Relaxed surfaces of TlV3O8 (P21/m)

Miller indices refer to the conventional cell with roughly a = 5.0 Å, b = 8.4 Å, c = 7.9 Å, beta = 82.5°. A slab's termination, or an adsorbate's site, needn't be the most stable one. Unless it was free, the lattice is the bulk crystal's, which may come from another functional.

A (001) slab (32 O, 4 Tl and 12 V atoms), relaxed in r2SCAN:
48
Lattice="5.0161 0 0 0 8.4096 0 0 0 29.2008" pbc="T T F"
Tl 2.02 6.307 7.508
O 5 4.764 8.129
O 5 7.85 8.129
O 0.135 2.102 8.726
O 2.855 0.832 8.979
O 2.855 3.373 8.979
V 4.526 0.467 9.269
V 4.526 3.737 9.269
V 2.047 2.102 10.144
O 1.876 6.307 10.085
O 0.878 0.74 10.661
O 0.878 3.465 10.661
O 4.1 4.946 10.751
O 4.1 7.668 10.751
O 3.112 2.102 11.323
V 2.965 6.307 11.259
V 0.471 4.658 12.135
V 0.471 7.956 12.135
O 2.139 5.052 12.459
O 2.139 7.563 12.459
O 4.835 6.307 12.681
O 4.987 0.534 13.284
O 4.987 3.671 13.284
Tl 2.845 2.102 14.145
Tl 3.276 6.307 15.056
O 1.135 4.739 15.917
O 1.135 7.876 15.917
O 1.287 2.102 16.519
O 3.983 0.847 16.741
O 3.983 3.358 16.741
V 0.634 0.454 17.066
V 0.634 3.751 17.066
V 3.157 2.102 17.942
O 3.009 6.307 17.878
O 2.022 0.742 18.45
O 2.022 3.463 18.45
O 0.227 4.945 18.539
O 0.227 7.669 18.539
O 4.246 2.102 19.116
V 4.075 6.307 19.057
V 1.595 4.672 19.932
V 1.595 7.942 19.932
O 3.266 5.037 20.222
O 3.266 7.578 20.222
O 0.971 6.307 20.475
O 1.122 0.559 21.072
O 1.122 3.645 21.072
Tl 4.102 2.102 21.692

A (101) slab (48 O, 6 Tl and 18 V atoms), relaxed in r2SCAN:
72
Lattice="8.4096 0 0 0 8.7003 0 0 0 27.2361" pbc="T T F"
O 2.102 5.668 7.053
O 4.959 6.907 7.409
O 7.656 6.907 7.409
O 4.343 4.217 7.711
O 8.271 4.217 7.711
Tl 2.102 2.307 7.829
V 0.479 5.685 7.839
V 3.726 5.685 7.839
V 6.307 7.689 8.329
O 2.102 8.12 8.383
O 5.063 0.464 8.699
O 7.551 0.464 8.699
O 0.862 5.908 9.508
O 3.343 5.908 9.508
O 6.307 6.987 9.753
V 2.102 7.383 9.786
O 0.545 2.272 10.118
O 3.66 2.272 10.118
V 4.681 1.028 10.262
V 7.934 1.028 10.262
O 6.307 1.822 10.608
O 0.731 8.245 10.632
O 3.474 8.245 10.632
Tl 6.307 4.624 11.054
Tl 2.102 4.045 11.712
O 4.955 0.429 12.154
O 7.659 0.429 12.154
O 2.102 6.851 12.154
O 4.745 6.385 12.544
O 7.869 6.385 12.544
V 0.455 7.632 12.478
V 3.75 7.632 12.478
O 2.102 1.394 12.781
V 6.307 1.393 12.957
O 5.043 2.843 13.127
O 7.571 2.843 13.127
O 0.838 8.112 14.109
O 3.366 8.112 14.109
V 2.102 0.862 14.279
O 6.307 0.86 14.455
O 0.541 4.57 14.693
O 3.664 4.57 14.693
V 4.659 3.323 14.758
V 7.955 3.323 14.758
O 0.75 1.825 15.082
O 3.455 1.825 15.082
O 6.307 4.104 15.082
Tl 6.307 6.91 15.524
Tl 2.102 6.33 16.182
O 2.102 0.433 16.628
O 4.936 2.71 16.604
O 7.678 2.71 16.604
V 0.476 1.227 16.974
V 3.729 1.227 16.974
O 4.75 8.683 17.119
O 7.865 8.683 17.119
V 6.307 3.572 17.45
O 2.102 3.967 17.483
O 5.067 5.047 17.728
O 7.548 5.047 17.728
O 0.859 1.791 18.537
O 3.346 1.791 18.537
O 6.307 2.835 18.853
V 2.102 3.266 18.907
V 4.684 5.27 19.397
V 7.931 5.27 19.397
Tl 6.307 8.648 19.407
O 0.138 6.738 19.525
O 4.066 6.738 19.525
O 0.754 4.048 19.827
O 3.451 4.048 19.827
O 6.307 5.287 20.184

A (120) slab (64 O, 8 Tl and 24 V atoms), relaxed in r2SCAN with the first 42 atoms held:
96
Lattice="7.8501 0 0 -1.4127 13.0142 0 0 0 27.9112" pbc="T T F"
O 1.839 9.171 11.698
O 5.807 4.701 11.779
V 5.661 9.14 11.823
O 6.102 12.896 11.997
V 6.888 6.254 12.111
O 5.304 2.081 12.191
V 1.483 2.21 12.181
Tl 3.096 6.075 12.263
O -0.792 10.39 12.333
O -0.621 8.059 12.369
Tl 3.341 12.374 12.439
V 6.367 3.224 12.521
O 2.546 3.353 12.511
V -0.451 12.195 12.591
O 0.335 5.552 12.705
O 2.044 0.733 12.923
V 0.776 9.308 12.879
O 4.598 9.277 13.004
O 0.086 2.507 13.498
O 5.807 6.326 13.698
O 1.229 10.919 13.671
O 5.914 3.74 14.24
O 1.337 8.333 14.213
O -0.792 12.151 14.414
O 2.546 5.381 14.907
O 6.513 0.911 14.988
V 6.367 5.35 15.032
O 6.809 9.106 15.206
V -0.256 2.464 15.321
O 4.598 11.306 15.4
V 0.776 11.434 15.39
Tl 3.803 2.284 15.472
O -0.086 6.6 15.542
O 0.086 4.269 15.578
Tl 4.047 8.584 15.648
V 5.661 12.448 15.73
O 1.839 12.577 15.72
V 0.256 8.405 15.8
O 1.041 1.762 15.914
V 1.483 5.518 16.088
O 1.337 9.958 16.132
O 5.304 5.487 16.213
O 5.943 0.808 7.012
O 4.801 11.153 7.677
O 6.73 6.513 7.842
Tl 3.921 2.129 8.072
O -0.593 9.708 8.277
V 4.96 12.953 8.319
O 1.487 6.979 8.53
O 1.055 12.857 8.488
O 4.93 8.523 8.594
O 0.747 4.246 8.673
V 0.246 5.985 8.727
V 5.803 10.233 8.749
O -0.037 1.299 8.809
Tl 2.072 9.719 8.831
O 6.116 3.338 9.092
O 4.341 5.949 9.077
V 5.491 7.015 9.228
O 6.434 11.976 9.285
O 5.225 0.202 9.445
V -0.231 2.936 9.398
V 1.428 0.052 9.681
O -0.587 6.315 10.256
O 1.873 1.648 10.487
O 5.159 10.135 10.508
O 5.237 7.54 11.023
O 0.621 12.105 11.029
O -0.099 3.012 11.188
O -0.607 11.647 16.723
O 6.523 2.553 16.883
O 1.907 7.118 16.888
O 1.985 4.523 17.403
O 5.27 13.01 17.424
O -0.119 8.343 17.655
V 7.128 1.592 18.23
O 3.331 1.442 18.466
V -0.475 11.722 18.513
O 0.709 2.682 18.626
V 1.653 7.644 18.683
O 2.802 8.709 18.834
O 1.028 11.32 18.819
O 0.743 0.345 19.102
Tl 5.072 4.94 19.08
V 1.341 4.425 19.162
V 6.898 8.674 19.185
O 6.397 10.412 19.238
O 2.213 6.135 19.318
O 6.088 1.801 19.423
O 5.657 7.679 19.381
V 2.183 1.705 19.592
O -0.113 4.95 19.635
Tl 3.223 12.529 19.839
O 0.414 8.145 20.069
O 2.343 3.505 20.234
O 2.613 0.836 20.899

A (011) slab (32 O, 4 Tl and 12 V atoms), relaxed in r2SCAN:
48
Lattice="5.0161 0 0 1.1054 11.4509 0 0 0 24.9101" pbc="T T F"
O 3.217 0.52 7.205
O 5.01 7.82 7.333
O 2.191 10.247 7.272
O 0.922 1.358 8.145
Tl 1.472 4.605 8.1
V 4.223 1.552 8.238
O 3.827 3.129 8.161
V 3.036 11.165 8.213
V 4.521 7.979 8.817
O 2.856 7.44 8.906
O 4.202 9.903 9.01
O 5.17 6.373 9.58
O 3.739 0.835 9.755
O 0.894 8.684 10.036
O 2.147 11.051 9.981
V 5.552 10.552 10.254
O 2.86 5.607 10.61
V 2.058 7.359 10.605
O 5.066 4.045 10.887
V 4.535 5.546 11.098
Tl 2.001 2.237 11.518
O 3.126 8.167 11.47
O 5.23 10.598 11.825
O 0.887 6.708 11.918
O 4.129 5.644 12.992
O 4.803 1.754 13.085
O 1.89 4.185 13.44
Tl 3.015 10.115 13.392
V 5.497 6.806 13.812
O 4.967 8.307 14.023
V 2.958 4.993 14.305
O 2.156 6.745 14.3
V 4.48 1.8 14.656
O 2.869 1.301 14.929
O 4.122 3.668 14.874
O 0.172 0.066 15.155
O 4.862 5.979 15.33
O 0.814 2.449 15.9
O 2.16 4.913 16.004
V 0.495 4.373 16.093
V 1.981 1.187 16.697
O 1.189 9.223 16.749
V 5.809 10.801 16.672
Tl 3.544 7.747 16.81
O 4.094 10.994 16.765
O 2.825 2.105 17.638
O 5.022 4.532 17.577
O 0.694 0.381 17.705

A (102) slab (64 O, 8 Tl and 24 V atoms), relaxed in r2SCAN:
96
Lattice="8.4096 0 0 0 11.8359 0 0 0 26.6262" pbc="T T F"
O 4.948 8.644 7.083
O 7.667 8.644 7.083
O 2.102 7.334 7.212
O 5.076 11.234 7.359
O 7.538 11.234 7.359
O 2.102 10.078 7.488
V 6.307 9.762 7.609
V 0.471 7.657 7.92
V 3.733 7.657 7.92
O 0.505 1.651 8.031
O 3.7 1.651 8.031
Tl 6.307 4.333 8.188
O 4.421 6.245 8.317
O 8.193 6.245 8.317
V 4.679 0.516 8.597
V 7.935 0.516 8.597
O 6.307 1.385 8.626
Tl 2.102 3.638 8.771
V 2.102 9.979 9.053
O 6.307 9.677 9.195
O 0.852 8.489 9.374
O 3.353 8.489 9.374
O 0.729 11.104 9.502
O 3.476 11.104 9.502
O 4.947 0.686 10.581
O 7.667 0.686 10.581
O 5.049 3.297 10.564
O 7.565 3.297 10.564
O 2.102 1.839 10.782
V 6.307 1.865 10.948
Tl 6.307 7.989 11.295
O 0.519 5.477 11.359
O 3.686 5.477 11.359
V 0.456 11.248 11.436
V 3.749 11.248 11.436
O 2.102 10.411 11.451
V 4.662 4.341 11.908
V 7.952 4.341 11.908
O 6.307 5.185 11.919
Tl 2.102 7.628 12.047
O 4.743 10.122 11.977
O 7.871 10.122 11.977
V 2.102 1.881 12.376
O 6.307 1.95 12.537
O 0.846 0.488 12.757
O 3.359 0.488 12.757
O 0.743 3.081 12.755
O 3.461 3.081 12.755
O 4.948 4.485 13.871
O 7.666 4.485 13.871
O 5.05 7.079 13.869
O 7.564 7.079 13.869
O 2.102 5.616 14.089
V 6.307 5.685 14.25
O 0.539 9.281 14.649
O 3.666 9.281 14.649
Tl 6.307 11.775 14.579
O 2.102 2.381 14.707
V 0.457 3.225 14.718
V 3.748 3.225 14.718
V 4.661 8.155 15.19
V 7.953 8.155 15.19
O 6.307 8.991 15.176
O 4.723 2.089 15.267
O 7.891 2.089 15.267
Tl 2.102 11.414 15.331
V 2.102 5.702 15.678
O 6.307 5.727 15.845
O 0.743 6.881 16.045
O 3.462 6.881 16.045
O 0.844 4.269 16.062
O 3.361 4.269 16.062
O 4.934 8.298 17.124
O 7.68 8.298 17.124
O 5.057 10.914 17.252
O 7.558 10.914 17.252
O 2.102 9.725 17.431
V 6.307 9.424 17.573
Tl 6.307 3.928 17.855
O 2.102 6.181 18
V 0.475 7.051 18.03
V 3.73 7.051 18.03
O 0.217 1.321 18.309
O 3.988 1.321 18.309
Tl 2.102 3.234 18.438
O 4.71 5.915 18.595
O 7.905 5.915 18.595
V 4.676 11.745 18.706
V 7.938 11.745 18.706
V 2.102 9.64 19.017
O 6.307 9.324 19.138
O 0.872 8.168 19.267
O 3.333 8.168 19.267
O 6.307 0.232 19.414
O 0.743 10.758 19.543
O 3.462 10.758 19.543

A (110) slab (48 O, 6 Tl and 18 V atoms), relaxed in r2SCAN with the first 30 atoms held:
72
Lattice="7.8501 0 0 -0.7064 9.7664 0 0 0 28.5878" pbc="T T F"
O 2.546 6.976 11.556
V 6.367 6.988 11.685
O -0.086 8.336 11.756
O 0.086 6.146 12.556
V 1.483 7.494 12.627
O 5.304 7.506 12.755
O 1.936 9.275 12.846
V -0.256 4.357 12.906
O 0.621 0.917 13.142
O 6.513 2.781 13.102
Tl 3.803 4.238 13.108
O 1.041 3.89 13.697
O 3.252 1.748 14.236
O 2.044 7.011 14.207
V 2.189 0.561 14.3
V 7.074 1.63 14.288
O 6.011 0.442 14.352
O 6.513 4.946 14.38
O -0.335 8.068 14.891
O 0.792 1.274 15.446
Tl 4.754 7.72 15.48
O 2.044 9.176 15.486
O 6.621 2.682 15.742
V 0.962 7.6 15.682
O 3.252 4.451 15.832
V 7.074 4.463 15.961
O 0.621 5.811 16.032
O 0.792 3.621 16.832
V 2.189 4.969 16.903
O 6.011 4.981 17.032
O 2.243 9.226 7.525
O -0.421 8.47 7.903
O 1.516 1.644 8.445
V 0.959 9.653 8.364
O 5.958 5.635 8.528
O -0.152 3.579 8.754
V 6.865 7.115 8.876
Tl 3.04 6.554 9.005
O 2.425 4.039 9.536
V 1.27 2.951 9.713
O 0.269 6.489 9.681
V 6.464 4.281 9.776
O 5.322 3.177 9.863
O 1.359 9.37 10.003
O 5.816 7.773 10.125
O 7.402 0.751 10.626
O 1.901 1.878 11.042
O 0.014 3.826 11.13
Tl 4.605 0.686 11.185
O 5.868 5.349 11.286
V 0.894 0.384 11.394
V 0.519 1.807 17.194
O 2.689 6.608 17.302
Tl 4.658 1.505 17.403
O 7.362 0.313 17.546
O 0.692 8.131 17.458
O 1.861 1.44 17.962
O 2.74 4.184 18.463
O 7.197 2.587 18.584
O 3.234 8.781 18.725
V 2.093 7.676 18.812
O 0.438 5.468 18.907
V -0.564 9.006 18.875
O 6.131 7.918 19.052
Tl 5.517 5.403 19.583
V 1.691 4.842 19.711
O 0.859 8.378 19.834
O 7.747 0.547 20.142
O 2.599 6.322 20.06
V 7.598 2.304 20.224
O 1.127 3.487 20.684
O 6.314 2.732 21.063

A (131) slab (80 O, 10 Tl and 30 V atoms), relaxed in r2SCAN with the first 46 atoms held:
120
Lattice="8.7003 0 0 -1.9363 15.8562 0 0 0 26.1781" pbc="T T F"
V 1.196 4.467 10.944
V 0.839 1.337 10.961
O 7.367 10.878 11.435
Tl 0.472 8.388 11.51
O 1.811 2.738 11.692
O -0.053 5.047 11.748
O 5.112 5.745 11.68
O 6.35 8.082 11.701
O 1.38 0.07 11.754
O 0.372 12.943 11.769
O 6.32 13.35 11.758
O 3.13 7.528 12.048
O 4.953 10.104 12.044
O 2.201 10.511 12.033
O 8.098 1.852 12.122
O 4.563 2.55 12.053
O 2.699 4.859 12.109
O 4.923 15.372 12.101
Tl 2.101 15.066 12.292
O 3.907 12.576 12.367
V 3.67 6.26 12.841
V 3.314 3.131 12.858
V 3.45 10.98 12.907
V 7.641 0.668 13.32
V 5.568 8.675 13.271
V 5.348 13.395 13.337
O 5.112 7.079 13.812
Tl 6.917 4.589 13.886
O 6.392 1.249 14.125
O 2.857 1.947 14.056
O 4.095 4.283 14.077
O 6.817 9.144 14.145
O 4.065 9.551 14.134
O 5.889 12.127 14.13
O 6.32 14.795 14.069
O 0.875 3.729 14.424
O 2.699 6.305 14.42
O -0.053 6.712 14.409
O 0.372 14.608 14.43
O 0.444 1.061 14.486
O 2.669 11.573 14.477
O 3.907 13.909 14.498
O 1.652 8.777 14.743
Tl -0.153 11.267 14.668
V 1.416 2.462 15.217
V -0.877 15.188 15.234
O 2.169 1.804 6.908
O 0.449 10.226 7.223
O 7.197 12.24 7.241
O 6.266 14.788 7.215
O 2.871 6.809 7.268
O 4.11 9.291 7.349
O 8.272 2.543 7.362
O 1.495 4.41 7.591
O 0.259 14.742 7.595
Tl 0.063 7.422 7.809
V -1.297 13.901 7.836
V 2.721 0.575 7.959
V 0.988 2.825 8.023
O 4.063 4.263 8.101
Tl 2.867 11.45 8.126
O 4.304 0.669 8.192
V -0.666 10.923 8.158
V 2.963 5.415 8.326
V 3.523 8.197 8.407
O 2.169 8.838 9.088
O 7.223 9.701 9.083
Tl 6.14 2.572 9.207
O 1.835 1.283 9.321
O 4.068 6.545 9.367
O 0.102 11.874 9.386
O 6.811 6.407 9.63
O -1.567 13.852 9.61
O 0.431 3.306 9.739
O 4.923 8.678 9.749
O 5.214 11.354 9.72
O 4.389 14.338 9.719
O 1.729 5.606 9.76
O 8.132 0.518 10.001
V 5.83 10.071 10.422
V 5.552 6.925 10.471
V 5.662 14.776 10.542
V -0.875 12.458 10.914
V 1.193 7.197 15.264
V 3.356 4.879 15.637
V 3.467 12.73 15.707
V 3.188 9.584 15.756
O 2.823 3.28 16.177
O 1.824 0.493 16.44
O 4.095 10.977 16.43
O -1.411 14.049 16.419
O 4.629 5.317 16.459
O 3.805 8.301 16.458
O 2.208 13.248 16.548
O 1.885 5.802 16.569
O 0.217 7.781 16.792
O 4.95 13.11 16.811
O 0.42 2.516 16.857
Tl 4.815 1.227 16.971
O 1.796 9.954 17.096
O 6.85 10.817 17.09
V 5.495 11.458 17.771
V 6.055 14.24 17.852
O 6.65 3.13 17.986
V 0.985 8.732 18.02
Tl 6.151 8.205 18.052
O 4.956 15.391 18.077
V 1.267 0.974 18.155
V 8.234 3.224 18.219
V 1.615 5.754 18.343
Tl 0.255 12.233 18.369
O 0.059 4.913 18.584
O -1.176 15.245 18.587
O 2.683 1.255 18.816
O 4.909 10.364 18.829
O 1.822 7.415 18.938
O 6.148 12.846 18.911
O 2.752 4.867 18.963
O -0.13 9.429 18.955
O 0.086 1.995 19.27

A (010) slab (32 O, 4 Tl and 12 V atoms), relaxed in r2SCAN:
48
Lattice="5.0161 0 0 1.1054 7.7718 0 0 0 32.4448" pbc="T T F"
O 4.908 3.513 7.646
O 4.339 0.874 8.549
V 0.357 2.342 8.624
O 2.098 2.217 8.717
Tl 3.137 4.842 9.669
O 3.262 7.501 9.725
V 3.063 1.026 9.813
O 4.858 2.805 10.233
O 2.18 2.1 11.238
O 1.071 5.696 11.193
O 4.204 0.58 11.259
V 0.571 1.878 11.762
V 5.642 6.751 12.308
O 3.987 6.409 12.684
O 0.922 0.297 12.774
O 5.266 2.942 12.916
O 1.279 6.025 13.905
V 3.186 7.448 14.093
O 3.162 0.837 14.201
Tl 2.887 3.671 14.21
O 3.986 6.123 15.189
O 0.905 0.053 15.476
V 5.676 6.406 15.591
O 4.916 2.601 16.009
O 1.206 5.171 16.436
V 0.445 1.366 16.854
O 5.217 7.718 16.969
O 2.136 1.649 17.256
Tl 3.234 4.101 18.235
O 2.96 6.935 18.244
V 2.935 0.324 18.352
O 4.843 1.747 18.54
O 0.855 4.83 19.529
O 5.199 7.475 19.671
O 2.134 1.363 19.761
V 0.479 1.02 20.137
V 5.551 5.894 20.682
O 3.942 5.671 21.206
O 1.917 7.192 21.186
O 5.05 2.076 21.251
O 1.263 4.967 22.211
V 3.058 6.746 22.632
O 2.859 0.271 22.72
Tl 2.985 2.93 22.776
O 4.024 5.555 23.727
V 5.764 5.43 23.821
O 1.782 6.898 23.896
O 1.214 4.259 24.799

A (100) slab (48 O, 6 Tl and 18 V atoms), relaxed in r2SCAN:
72
Lattice="7.8501 0 0 0 8.4096 0 0 0 30.3387" pbc="T T F"
O 1.315 2.102 7.432
O 2.787 4.482 7.382
O 2.787 8.132 7.382
V 1.614 0.468 8.136
V 1.614 3.737 8.136
O 0.298 4.951 8.45
O 0.298 7.664 8.45
V 0.082 6.307 9.587
O 2.255 0.856 9.704
O 2.255 3.349 9.704
O 7.642 2.102 9.768
Tl 3.995 6.307 10.198
O 1.378 6.307 10.519
V 1.119 2.102 10.634
Tl 4.884 2.102 10.701
O 6.782 5.064 10.672
O 6.782 7.55 10.672
O 0.774 0.735 11.819
O 0.774 3.47 11.819
O 2.777 2.102 12.346
V 7.18 4.679 12.295
V 7.18 7.936 12.295
O 3.362 4.752 12.396
O 3.362 7.862 12.396
O 6.069 0.552 12.846
O 6.069 3.653 12.846
V 2.28 0.442 13.031
V 2.28 3.763 13.031
O 6.689 6.307 13.025
O 0.855 4.957 13.576
O 0.855 7.657 13.576
O 0.414 2.102 14.59
O 2.789 0.831 14.654
O 2.789 3.374 14.654
V 0.456 6.307 14.762
Tl 5.453 2.102 15.164
Tl 4.516 6.307 15.175
V 1.663 2.102 15.577
O 7.18 5.036 15.685
O 1.706 6.307 15.748
O 7.18 7.579 15.685
O 1.264 0.752 16.763
O 1.264 3.452 16.763
O 3.281 2.102 17.314
V 7.69 4.647 17.307
V 7.69 7.967 17.307
O 3.9 4.756 17.493
O 3.9 7.858 17.493
O 6.607 0.548 17.943
O 6.607 3.657 17.943
V 2.789 0.474 18.044
V 2.789 3.731 18.044
O 7.192 6.307 17.993
O 1.345 4.94 18.519
O 1.345 7.675 18.519
Tl 5.086 6.307 19.637
O 3.187 0.859 19.667
O 3.187 3.345 19.667
V 1 6.307 19.704
O 0.741 2.102 19.82
Tl 5.974 2.102 20.141
O 7.714 5.06 20.635
O 2.327 6.307 20.571
O 7.714 7.554 20.635
V 2.037 2.102 20.751
O 1.821 0.746 21.889
O 1.821 3.459 21.889
V 0.506 4.672 22.203
V 0.506 7.942 22.203
O 0.804 6.307 22.906
O 7.182 0.277 22.956
O 7.182 3.928 22.956

A (130) slab (80 O, 10 Tl and 30 V atoms), relaxed in r2SCAN with the first 48 atoms held:
120
Lattice="7.8501 0 0 -2.1191 17.1079 0 0 0 28.069" pbc="T T F"
O 2.044 0.011 11.783
V 6.367 2.533 11.855
O 2.546 2.661 11.87
V 6.888 5.586 12.021
O 0.631 11.558 12.035
O 0.523 14.2 11.987
Tl 3.096 5.381 12.137
O 1.839 8.529 12.162
V 5.661 8.475 12.28
O 0.335 4.785 12.473
O -0.621 7.31 12.613
O 0.086 1.646 12.68
O -1.498 15.271 12.948
O -0.792 9.607 13.015
O 6.102 12.132 13.155
V 0.776 8.442 13.348
O 4.598 8.388 13.466
Tl 3.341 11.536 13.491
O 5.914 2.717 13.641
O 5.807 5.359 13.593
V -0.451 11.331 13.607
O 3.892 14.256 13.758
V 0.07 14.384 13.773
O 4.394 16.906 13.844
O 0.631 12.794 14.225
V 4.955 15.316 14.296
O 1.133 15.444 14.311
O 1.229 9.875 14.428
V 7.594 1.261 14.463
O 1.337 7.234 14.476
Tl 3.803 1.057 14.578
O 2.546 4.204 14.603
V 6.367 4.15 14.721
O 1.041 0.461 14.914
O 0.086 2.986 15.054
O -1.327 14.429 15.121
O -0.792 10.947 15.389
O -0.086 5.282 15.456
O 6.809 7.807 15.596
V 1.483 4.117 15.789
O 5.304 4.063 15.907
Tl 4.047 7.211 15.932
O 6.513 1.034 16.034
V 0.256 7.007 16.048
O 4.502 15.5 16.082
O 4.598 9.931 16.199
V 0.776 10.059 16.214
O 5.1 12.581 16.286
O 2.81 0.236 7.318
O 6.504 6.386 7.831
O 0.127 0.963 7.915
Tl 3.449 3.498 7.944
O 0.388 3.939 8.145
O 1.361 6.53 8.213
O 5.875 2.609 8.432
V 1.733 0.247 8.485
V 0.052 5.691 8.532
O 4.757 11.18 8.604
V 7.444 2.439 8.676
O 4.503 13.951 8.668
O -0.606 9.674 8.759
O 4.958 8.375 8.995
O 4.197 5.775 9.127
V 5.421 6.791 9.372
V 5.845 10.108 9.429
O -0.285 15.95 9.492
O 2.156 1.549 9.569
Tl 2.104 10.179 9.656
O 1 12.838 9.689
V 4.919 12.771 9.694
O -0.568 5.986 10.174
Tl 2.614 15.158 10.241
O -1.379 11.621 10.296
O -0.131 2.377 10.435
O -1.571 13.937 10.598
O 3.728 12.661 10.814
O 5.267 16.424 10.799
V -0.006 12.77 10.934
O 5.152 9.641 11.138
V -1.258 15.628 11.138
O 5.254 7.003 11.223
O 5.298 1.494 11.353
V 1.509 1.571 11.357
O 5.848 4.157 11.383
O 1.296 8.435 16.686
V 5.635 11.021 16.713
O 1.846 11.098 16.716
O 1.89 5.589 16.846
O 1.992 2.951 16.931
V -1.568 14.072 16.931
V 5.03 16.93 17.135
O -0.242 13.276 17.27
O 1.297 17.039 17.255
O -1.254 15.763 17.471
O -0.575 10.215 17.634
O 0.673 0.971 17.773
Tl 2.411 14.542 17.828
O -0.138 6.607 17.895
Tl 5.04 2.414 18.413
V 0.105 16.929 18.375
O 4.025 16.863 18.38
O 4.987 11.043 18.5
V 1.298 2.484 18.64
O 5.309 13.75 18.577
V 1.723 5.801 18.697
O 2.947 6.817 18.942
O 2.186 4.217 19.074
O -0.101 2.918 19.31
V -0.301 10.154 19.393
O 0.521 15.749 19.402
O 2.387 1.412 19.465
V -0.758 6.902 19.537
O 1.269 9.983 19.637
V 5.411 12.345 19.584
O 5.783 6.063 19.856
O 6.755 8.653 19.924
Tl 3.695 9.094 20.125
O 0.639 6.207 20.238
O -0.834 11.629 20.154
O 4.333 12.356 20.751

A (112) slab (64 O, 8 Tl and 24 V atoms), relaxed in r2SCAN with the first 36 atoms held:
96
Lattice="9.7919 0 0 -4.5729 10.9168 0 0 0 28.2457" pbc="T T F"
O 3.439 0.671 11.797
O -0.221 9.147 11.765
O 5.333 3.776 12.067
O 0.848 2.313 12.541
O 7.67 5.061 12.521
V 5.364 10.356 12.522
O 6.374 0.712 12.638
V 7.077 3.587 12.657
O 4.771 8.881 12.657
O -2.684 10.166 13.112
O 3.783 2.354 13.382
O 2.87 4.795 13.414
V 2.971 0.622 13.721
O 0.574 6.19 13.666
Tl -1.869 7.528 13.797
O 9.415 0.351 13.915
O 8.32 2.716 13.869
V 0.289 2.15 14.02
V 4.364 3.901 14.226
O 5.03 5.7 14.331
O 6.124 3.335 14.377
Tl 1.949 9.44 14.449
V 1.682 5.428 14.524
O -0.494 10.777 14.579
O 1.783 1.255 14.832
O 0.87 3.697 14.863
O 2.764 6.801 15.133
V 7.368 2.464 15.588
O -1.721 5.339 15.608
O 5.1 8.087 15.588
O 6.775 0.989 15.724
O 3.804 3.737 15.705
V 4.508 6.612 15.724
O -0.68 2.275 16.179
O 1.213 5.379 16.449
O 0.3 7.821 16.481
O 3.849 9.259 7.301
O 1.4 10.636 7.475
Tl 4.065 1.377 8.07
O -3.111 7.924 8.151
V 5.31 9.044 8.275
O -3.825 10.659 8.316
V 2.497 9.92 8.4
O 1.762 8.375 8.835
O 8.071 0.532 8.93
O -1.156 10.176 9.5
O 0.343 2.147 9.569
V -2.141 7.308 9.595
V -0.111 0.624 9.677
O 4.614 8.846 9.718
O -0.376 7.311 9.766
O 7.138 5.822 9.859
O 5.417 1.726 10.338
O 1.824 10.197 10.317
V 0.929 8.417 10.476
O 3.162 3.161 10.58
Tl 0.263 4.547 10.815
O -3.448 10.69 10.88
O -2.528 8.263 10.972
V -1.647 10.02 11.022
V 6.918 0.833 11.151
O 8.695 0.353 11.345
O 7.584 2.668 11.285
O 1.865 7.488 11.37
V 4.257 2.419 11.467
Tl 4.482 6.487 11.478
V 0.396 3.632 16.779
Tl 5.39 10.481 16.768
O 5.75 5.697 16.901
O -1.785 9.48 16.876
O 6.861 3.382 16.961
V 7.527 5.218 17.094
V 1.727 6.948 17.224
O 2.608 8.705 17.273
Tl 4.39 1.504 17.431
O 3.527 6.278 17.365
O 1.491 2.89 17.665
V -0.849 8.55 17.77
O -0.765 4.325 17.907
O -1.744 6.771 17.928
O 7.306 0.229 18.387
O 5.258 8.121 18.528
O 0.456 9.656 18.479
V 4.764 5.427 18.568
O 4.309 3.904 18.676
O 1.236 6.791 18.746
V 2.221 9.66 18.651
O 6.373 5.519 19.316
O -1.682 8.592 19.411
V -2.417 7.048 19.845
O 3.905 6.309 19.93
V 4.562 7.924 19.97
O 3.191 9.044 20.095
Tl 0.588 4.673 20.176
O -1.321 6.332 20.77
O 6.023 7.709 20.944

A (111) slab (48 O, 6 Tl and 18 V atoms), relaxed in r2SCAN with the first 28 atoms held:
72
Lattice="8.7003 0 0 2.2547 9.5288 0 0 0 26.4631" pbc="T T F"
O 0.444 1.023 10.906
O 8.098 5.732 11.234
O 2.857 3.796 11.274
O 10.511 8.505 11.603
V 9.539 6.926 11.667
O 6.392 3.777 11.975
O 4.563 8.523 12.009
O 9.144 3.429 12.188
O 8.098 7.952 12.417
V 3.314 9.427 12.417
V 7.641 4.619 12.499
Tl 4.663 1.675 12.581
O 1.841 1.506 12.899
O 10.08 6.223 12.987
O 7.321 1.198 13.476
O 6.86 5.916 13.564
Tl 4.038 5.747 13.882
V 1.059 2.802 13.964
V 7.641 7.523 14.046
O 2.857 8.999 14.046
O 8.256 3.992 14.275
O 2.308 3.645 14.488
O 6.392 8.428 14.454
V 7.861 0.495 14.796
O 9.144 8.445 14.86
O 0.603 1.689 15.229
O 5.843 3.625 15.189
O 8.256 6.398 15.557
O 2.077 8.122 7.15
O 2.035 0.964 7.468
O 8.937 6.1 7.822
V 2.984 9.39 7.959
O 2.833 5.71 8.224
O 4.664 0.88 8.31
V 10.192 6.849 8.416
O 8.12 0.87 8.575
V 3.32 1.698 8.579
O 3.785 3.403 8.751
Tl 6.594 3.389 9.066
O 3.494 8.557 9.24
O 0.926 3.28 9.523
O 9.239 8.157 9.49
V 3.26 4.869 9.788
Tl 6.287 7.869 10.012
V 7.633 0.131 10.168
O 2.873 1.421 10.213
O 4.644 5.539 10.226
O 1.809 6.136 10.304
O 6.366 1.004 10.641
V 1.479 2.648 10.877
V 7.221 4.774 15.586
O 2.334 6.418 15.822
O 6.891 1.286 16.159
O 4.056 1.883 16.237
O 5.827 6.001 16.25
V 9.767 7.291 16.296
Tl 4.668 9.082 16.451
V 5.44 2.552 16.675
O 7.774 4.142 16.94
O 10.416 8.794 16.973
O 7.461 8.393 17.224
Tl 2.107 4.033 17.397
O 4.915 4.019 17.712
V 5.38 5.724 17.884
O 9.281 6.552 17.888
V 7.209 0.573 18.047
O 5.867 1.712 18.239
O 4.037 6.542 18.153
V 7.971 7.56 18.504
O 8.463 1.321 18.642
O 6.666 6.458 18.995
O 8.878 8.829 19.313
